Relaxed structures: Pm-3m LaZn(100) on Fm-3m TiC(100)

5 cells of LaZn(100) on 8 of TiC(100), with [02-1] along [001]; the film is strained by +3.6% and +3.6% in the plane and −5.0% along its normal. The learned potential PET-MAD placed the film on the substrate, for up to three pairs of terminations. DFT then relaxed up to 6 Å on each side of the interface, with the rest of the substrate held and the rest of the film rigid, and the same atoms of each slab alone.

The interface (48 C, 20 La, 48 Ti and 20 Zn atoms), relaxed in r2SCAN+rVV10:
136
Lattice="6.1178 6.1178 0 -6.1178 6.1178 0 0 0 38.4" pbc="T T F"
C -0.001 0 6.865
C -3.06 3.059 6.865
C -0.001 3.059 6.865
C 3.058 3.059 6.865
C -3.06 6.118 6.865
C -0.001 6.118 6.865
C 3.058 6.118 6.865
C -0.001 9.177 6.865
Ti -1.531 1.53 6.965
Ti 1.528 1.53 6.965
Ti -4.59 4.589 6.965
Ti -1.531 4.589 6.965
Ti 1.528 4.589 6.965
Ti 4.587 4.589 6.965
Ti -1.531 7.648 6.965
Ti 1.528 7.648 6.965
C 1.528 1.529 9.038
C -1.531 4.588 9.038
C 1.528 4.588 9.038
C 4.587 4.588 9.038
C -1.531 7.647 9.038
C 1.528 7.647 9.038
C 4.587 7.647 9.038
C 1.528 10.706 9.038
Ti -0.001 0.002 9.055
Ti -3.06 3.061 9.055
Ti -0.001 3.061 9.055
Ti 3.058 3.061 9.055
Ti -3.06 6.12 9.055
Ti -0.001 6.12 9.055
Ti 3.058 6.12 9.055
Ti -0.001 9.178 9.055
C 0 -0.001 11.191
Ti -1.53 1.532 11.199
Ti 1.528 1.532 11.199
C -3.059 3.058 11.191
C 0 3.058 11.191
C 3.059 3.058 11.191
Ti -4.589 4.591 11.199
Ti -1.53 4.591 11.199
Ti 1.528 4.591 11.199
Ti 4.587 4.591 11.199
C -3.059 6.117 11.191
C 0 6.117 11.191
C 3.058 6.117 11.191
Ti -1.53 7.65 11.199
Ti 1.528 7.649 11.199
C 0 9.176 11.191
Ti -3.059 3.06 13.343
Ti -0.001 3.061 13.345
Ti 3.058 3.058 13.349
Ti -6.117 6.117 13.347
Ti -3.057 6.119 13.349
Ti -0.003 6.119 13.345
Ti 3.058 6.119 13.343
Ti 0.001 9.175 13.345
C -1.532 1.535 13.371
C 1.528 1.531 13.352
C -4.586 4.586 13.366
C -1.53 4.589 13.371
C 1.528 4.591 13.356
C 4.59 4.592 13.357
C -1.528 7.644 13.359
C 1.528 7.648 13.369
C -0.002 0.004 15.525
Ti -1.535 1.537 15.474
Ti 1.529 1.528 15.486
C -0.011 3.058 15.537
Ti -4.579 4.587 15.486
Ti -1.533 4.583 15.486
Ti 1.525 4.593 15.481
C -3.055 6.108 15.536
C -0.003 6.117 15.543
C 3.059 6.127 15.532
Ti -1.532 7.641 15.488
Ti 1.538 7.649 15.482
C -3.055 9.176 15.511
C 0.004 9.175 15.526
Ti -1.528 10.706 15.481
C -3.052 3.055 15.558
Ti 0.002 0.009 17.571
C 1.526 1.543 17.617
Ti -3.055 3.055 17.634
Ti 0.002 3.059 17.593
Ti 3.057 3.057 17.56
C 1.537 4.589 17.631
Ti -3.059 6.109 17.604
Ti -0.006 6.12 17.598
Ti 3.062 6.122 17.58
Ti 0.006 9.172 17.561
C 4.602 4.601 17.668
C -1.532 7.636 17.691
C 1.528 10.704 17.698
C -1.52 4.587 17.825
C 1.517 7.654 17.794
C 4.585 7.641 17.865
Zn 1.529 1.708 19.618
Zn 1.756 4.731 19.604
Zn -4.762 4.842 19.708
Zn -1.858 7.649 19.709
Zn -1.419 10.271 19.655
La 1.364 7.797 20.41
La -1.352 4.471 20.463
La 4.643 7.072 20.5
La 2.852 3.456 21.937
Zn -0.157 10.331 21.895
Zn -1.038 7.271 22.081
La -3.92 6.414 22.164
Zn -0.323 2.408 23.035
Zn 0.753 5.67 22.966
Zn 2 9.494 23.067
La 1.856 3.368 24.835
La -1.815 4.591 24.835
La -5.485 5.815 24.835
La 3.08 7.038 24.835
La -0.591 8.262 24.835
Zn -0.591 2.144 26.609
Zn 4.303 4.591 26.609
Zn 0.633 5.815 26.609
Zn -3.038 7.038 26.609
Zn 1.856 9.486 26.609
La 1.851 3.362 28.326
La -1.82 4.586 28.326
La -5.491 5.81 28.326
La 3.074 7.033 28.326
La -0.596 8.257 28.326
Zn -0.583 2.138 30.097
Zn 4.311 4.586 30.097
Zn 0.64 5.809 30.097
Zn -3.03 7.033 30.097
Zn 1.864 9.48 30.097
La 1.866 3.357 31.631
La -1.805 4.581 31.631
La -5.476 5.804 31.631
La 3.089 7.028 31.631
La -0.581 8.251 31.631

The strained slab of Pm-3m LaZn(100) alone (20 La and 20 Zn atoms), relaxed in r2SCAN+rVV10:
40
Lattice="6.1178 6.1178 0 -6.1178 6.1178 0 0 0 25.6" pbc="T T F"
Zn -2.955 3.099 6.64
Zn 0.721 2.063 6.721
Zn 1.982 5.423 6.732
Zn -1.878 6.97 6.697
Zn -0.812 10.384 6.704
La -4.294 5.552 8.223
La 0.679 8.019 8.248
La -0.625 4.426 8.286
La 4.345 6.834 8.291
La 3.073 3.11 8.439
Zn 0.61 1.888 10.148
Zn -3.052 3.153 10.12
Zn 1.838 5.625 10.145
Zn -1.801 6.779 10.148
Zn -0.539 10.495 10.137
La 3.081 3.142 11.958
La -0.59 4.365 11.958
La -4.26 5.589 11.958
La 4.305 6.812 11.958
La 0.634 8.036 11.958
Zn 0.634 1.918 13.733
Zn -3.037 3.142 13.733
Zn 1.857 5.589 13.733
Zn -1.813 6.812 13.733
Zn -0.59 10.483 13.733
La 3.076 3.136 15.449
La -0.595 4.36 15.449
La -4.266 5.584 15.449
La 4.299 6.807 15.449
La 0.628 8.031 15.449
Zn 0.641 1.912 17.22
Zn -3.029 3.136 17.22
Zn 1.865 5.583 17.22
Zn -1.806 6.807 17.22
Zn -0.582 10.477 17.22
La 3.091 3.131 18.755
La -0.58 4.355 18.755
La -4.251 5.578 18.755
La 4.314 6.802 18.755
La 0.644 8.025 18.755

The interface (48 C, 20 La, 48 Ti and 20 Zn atoms), relaxed in r2SCAN+rVV10:
136
Lattice="6.1178 6.1178 0 -6.1178 6.1178 0 0 0 38.4" pbc="T T F"
C -0.001 0 6.531
C -3.06 3.059 6.531
C -0.001 3.059 6.531
C 3.058 3.059 6.531
C -3.06 6.118 6.531
C -0.001 6.118 6.531
C 3.058 6.118 6.531
C -0.001 9.177 6.531
Ti -1.531 1.53 6.632
Ti 1.528 1.53 6.632
Ti -4.59 4.589 6.632
Ti -1.531 4.589 6.632
Ti 1.528 4.589 6.632
Ti 4.587 4.589 6.632
Ti -1.531 7.648 6.632
Ti 1.528 7.648 6.632
Ti -0.001 0.002 8.721
C 1.528 1.529 8.704
Ti -3.06 3.061 8.721
Ti -0.001 3.061 8.721
Ti 3.058 3.061 8.721
C -1.531 4.588 8.704
C 1.528 4.588 8.704
C 4.587 4.588 8.704
Ti -3.06 6.12 8.721
Ti -0.001 6.12 8.721
Ti 3.058 6.12 8.721
C -1.531 7.647 8.704
C 1.528 7.647 8.704
C 4.587 7.647 8.704
Ti -0.001 9.178 8.721
C 1.528 10.706 8.704
C 0 -0.001 10.858
Ti -1.53 1.532 10.866
Ti 1.528 1.532 10.866
C -3.059 3.058 10.858
C 0 3.058 10.858
C 3.059 3.058 10.858
Ti -4.589 4.591 10.866
Ti -1.53 4.591 10.866
Ti 1.528 4.591 10.866
Ti 4.587 4.591 10.866
C -3.059 6.117 10.858
C 0 6.117 10.858
C 3.058 6.117 10.858
Ti -1.53 7.65 10.866
Ti 1.528 7.649 10.866
C 0 9.176 10.858
Ti 0 3.06 12.989
C -1.536 4.591 13.029
C 1.53 4.595 13.029
Ti -3.06 6.119 13.004
Ti -0.002 6.127 13.007
Ti 3.058 6.119 13.004
C -4.583 7.647 13.029
C 1.524 7.649 13.039
C 4.586 7.643 13.029
C -1.53 7.653 13.039
Ti -3.051 9.179 13.007
Ti -0.001 9.178 13.015
Ti 3.05 9.176 13.007
C -1.526 10.707 13.039
C 1.528 10.703 13.039
Ti 0.001 12.228 13.007
C -0.001 3.06 15.128
Ti -1.54 4.592 15.118
Ti 1.531 4.599 15.118
Ti -4.579 7.646 15.118
Ti 4.586 7.638 15.117
C 3.058 3.074 15.208
C -6.104 6.119 15.207
C -3.06 6.119 15.198
C -0.015 6.118 15.208
C 3.058 6.118 15.198
Ti -1.527 7.658 15.156
Ti 1.519 7.65 15.155
C 0 9.177 15.246
C 3.059 9.163 15.207
Ti -1.52 10.704 15.156
Ti 1.526 10.697 15.155
Ti -0.002 3.06 17.092
Ti 3.024 3.099 17.245
Ti -3.06 6.119 17.218
Ti -0.04 6.084 17.244
Ti 3.059 6.118 17.218
Ti -6.079 6.153 17.243
Ti 3.093 9.138 17.242
Ti 0.001 9.177 17.325
C -1.492 1.517 17.459
C 1.54 1.569 17.46
C -4.572 4.595 17.494
C -1.544 4.552 17.459
C 1.491 4.601 17.461
C 4.583 4.606 17.493
C -1.547 7.642 17.492
C 1.536 7.631 17.494
La 0.023 3.049 19.776
La -3.871 4.448 19.947
La 4.736 5.284 19.949
La 1.407 6.938 19.95
La -2.214 7.777 19.951
Zn 2.37 4.162 21.717
Zn -1.096 5.404 21.716
Zn -4.986 6.815 21.719
Zn 3.778 8.06 21.717
Zn 0.017 9.171 21.746
La -3.635 4.302 23.423
La 4.884 5.519 23.42
La 1.266 6.703 23.422
La -2.447 7.921 23.422
La 0.017 3.05 23.556
Zn 2.464 4.277 25.251
Zn -1.207 5.501 25.251
Zn -4.877 6.724 25.251
Zn 3.688 7.948 25.251
Zn 0.017 9.172 25.251
La 0.017 3.054 27.026
La -3.654 4.277 27.026
La 4.911 5.501 27.026
La 1.241 6.724 27.026
La -2.43 7.948 27.026
Zn 2.47 4.279 28.785
Zn -1.2 5.502 28.785
Zn -4.871 6.726 28.785
Zn 3.694 7.949 28.785
Zn 0.023 9.173 28.785
La 0.017 3.045 30.579
La -3.653 4.269 30.579
La 4.912 5.492 30.579
La 1.241 6.716 30.579
La -2.43 7.94 30.579
Zn 2.467 4.269 32.1
Zn -1.204 5.493 32.1
Zn -4.874 6.716 32.1
Zn 3.691 7.94 32.1
Zn 0.02 9.164 32.1

The strained slab of Pm-3m LaZn(100) alone (20 La and 20 Zn atoms), relaxed in r2SCAN+rVV10:
40
Lattice="6.1178 6.1178 0 -6.1178 6.1178 0 0 0 25.6" pbc="T T F"
La 0.023 3.064 6.795
La -3.654 4.272 6.797
La 4.915 5.5 6.795
La 1.243 6.729 6.792
La -2.436 7.947 6.795
Zn 2.473 4.28 8.342
Zn -1.2 5.503 8.339
Zn -4.872 6.725 8.34
Zn 3.696 7.947 8.34
Zn 0.021 9.171 8.343
La 0.031 3.054 10.113
La -3.639 4.28 10.12
La 4.926 5.502 10.135
La 1.254 6.725 10.123
La -2.416 7.949 10.131
Zn 2.471 4.28 11.901
Zn -1.2 5.504 11.901
Zn -4.87 6.727 11.901
Zn 3.695 7.951 11.901
Zn 0.024 9.174 11.901
La 0.024 3.057 13.675
La -3.647 4.28 13.675
La 4.918 5.504 13.675
La 1.247 6.727 13.675
La -2.423 7.951 13.675
Zn 2.477 4.282 15.435
Zn -1.193 5.505 15.435
Zn -4.864 6.729 15.435
Zn 3.701 7.952 15.435
Zn 0.03 9.176 15.435
La 0.024 3.048 17.229
La -3.646 4.272 17.229
La 4.919 5.495 17.229
La 1.248 6.719 17.229
La -2.423 7.943 17.229
Zn 2.474 4.272 18.75
Zn -1.197 5.496 18.75
Zn -4.867 6.719 18.75
Zn 3.697 7.943 18.75
Zn 0.027 9.166 18.75
